Relaxed structures: Fm-3m Pd(111) on R-3c Cr2O3(0001)

3 cells of Pd(111) on 1 of Cr2O3(0001), with [11-2] along [1-210]; the film is strained by +3.6% and +3.6% in the plane and −3.1% along its normal. The learned potential PET-MAD placed the film on the substrate, for up to three pairs of terminations. DFT then relaxed up to 6 Å on each side of the interface, with the rest of the substrate held and the rest of the film rigid, and the same atoms of each slab alone.

The interface (Cr16O24Pd18), relaxed in r2SCAN+rVV10:
58
Lattice="4.943 0 0 -2.4715 4.2808 0 0 0 43.2" pbc="T T F"
Cr -0.002 2.854 7.008
O 1.537 0.067 7.167
O 4.116 1.299 7.167
O 1.758 2.915 7.166
Cr 2.471 1.427 8.076
Cr 4.942 0 8.423
O 3.24 0.105 9.423
O 0.944 1.421 9.424
O 3.231 2.754 9.424
Cr -0.001 2.854 10.275
Cr 2.471 1.427 10.853
O -0.76 1.537 11.694
O 1.521 2.854 11.694
O -0.76 4.171 11.694
Cr 0 0 12.642
Cr 0 2.854 13.016
O 3.423 0 13.964
O 0.76 1.317 13.964
O -1.711 2.964 13.964
Cr 2.471 1.427 14.913
Cr 0 0 15.287
O 1.711 0.11 16.235
O 3.992 1.427 16.235
O 1.711 2.744 16.235
Cr 0 2.854 17.184
Cr 2.471 1.427 17.558
O 0.76 1.537 18.506
O -1.521 2.854 18.506
O 0.76 4.171 18.506
Cr 0 0 19.448
Cr 0 2.853 19.818
O 1.544 0.013 20.759
O 4.158 1.329 20.759
O 1.712 2.935 20.759
Cr 2.471 1.425 21.811
Cr 2.471 4.279 22.005
O 3.295 0.098 23.008
O 0.91 1.375 23.004
O 3.208 2.802 23.004
Cr -0.001 2.85 23.558
Pd 3.331 0.068 25.434
Pd 0.867 1.371 25.442
Pd 3.225 2.858 25.441
Pd 4.941 0.001 27.64
Pd 2.474 1.425 27.646
Pd 0.002 2.857 27.551
Pd -0.816 1.437 29.76
Pd 1.63 2.85 29.76
Pd -0.818 4.261 29.76
Pd 0.816 1.412 31.932
Pd 3.288 2.839 31.932
Pd 0.816 4.266 31.932
Pd 2.465 1.411 34.08
Pd -0.007 2.838 34.08
Pd 2.465 4.265 34.08
Pd 4.113 1.413 36.255
Pd 1.642 2.84 36.255
Pd -0.83 4.267 36.255

The strained slab of Fm-3m Pd(111) alone (Pd18), relaxed in r2SCAN+rVV10:
18
Lattice="4.943 0 0 -2.4715 4.2808 0 0 0 24" pbc="T T F"
Pd 3.296 0.002 6.602
Pd 0.825 1.428 6.602
Pd -1.647 2.856 6.602
Pd 2.469 1.425 8.778
Pd -0.002 2.853 8.777
Pd 2.47 4.279 8.777
Pd 4.118 1.422 10.924
Pd 1.645 2.849 10.924
Pd -0.825 4.275 10.924
Pd 0.824 1.419 13.075
Pd 3.296 2.846 13.075
Pd 0.824 4.273 13.075
Pd 2.472 1.418 15.224
Pd 0.001 2.845 15.224
Pd 2.472 4.272 15.224
Pd 4.121 1.421 17.398
Pd 1.649 2.847 17.398
Pd -0.822 4.274 17.398
